Relaxed surfaces of ZnMg2Ir2 (Immm)

Miller indices refer to the conventional cell with roughly a = 7.7 Å, b = 5.3 Å, c = 4.1 Å. A slab's termination, or an adsorbate's site, needn't be the most stable one. Unless it was free, the lattice is the bulk crystal's, which may come from another functional.

A (100) slab (4 Ir, 4 Mg and 2 Zn atoms), relaxed in RPBE:
10
Lattice="4.186 0 0 0 5.3792 0 0 0 21.3527" pbc="T T F"
Mg 0 2.69 7.389
Zn 0 0 8.497
Ir 2.093 1.422 8.64
Ir 2.093 3.957 8.64
Mg 0 2.69 10.33
Mg 2.093 0 11.023
Ir 0 1.267 12.712
Ir 0 4.112 12.712
Zn 2.093 2.69 12.856
Mg 2.093 0 13.964

A (100) slab with C added as an adsorbate (1 C, 8 Ir, 8 Mg and 4 Zn atoms), relaxed in RPBE with the first 10 atoms held:
21
Lattice="4.186 5.3792 0 -4.186 5.3792 0 0 0 21.3527" pbc="T T F"
Mg 0 2.69 6.139
Mg 0 8.069 6.139
Zn 0 0 7.247
Zn 0 5.379 7.247
Ir -2.093 3.957 7.39
Ir 2.093 3.957 7.39
Ir -2.093 6.801 7.39
Ir 2.093 6.801 7.39
Mg 0 2.69 9.08
Mg 0 8.069 9.08
Mg -2.171 5.38 9.808
Mg 2.168 5.379 9.81
Zn 2.089 2.689 11.421
Ir -0.003 4.115 11.401
Ir -0.004 6.643 11.402
Zn 2.089 8.069 11.418
Ir -0.004 1.373 11.629
Ir -0.004 9.384 11.63
Mg -1.9 5.378 12.856
Mg 1.891 5.379 12.858
C 4.181 5.379 12.934

A (100) slab with C added as an adsorbate (1 C, 8 Ir, 8 Mg and 4 Zn atoms), relaxed in RPBE with the first 10 atoms held:
21
Lattice="4.186 5.3792 0 -4.186 5.3792 0 0 0 21.3527" pbc="T T F"
Mg 0 2.69 6.139
Mg 0 8.069 6.139
Zn 0 0 7.247
Zn 0 5.379 7.247
Ir -2.093 3.957 7.39
Ir 2.093 3.957 7.39
Ir -2.093 6.801 7.39
Ir 2.093 6.801 7.39
Mg 0 2.69 9.08
Mg 0 8.069 9.08
Mg -2.093 5.379 9.766
Mg 2.093 5.379 9.766
Zn -2.075 8.069 11.287
Zn 2.075 8.069 11.287
Ir 0 6.671 11.447
Ir 0 9.467 11.447
Ir 0 1.221 11.589
Ir 0 4.158 11.589
Mg -2.093 5.379 12.748
Mg 2.093 5.379 12.748
C 0 2.69 12.763
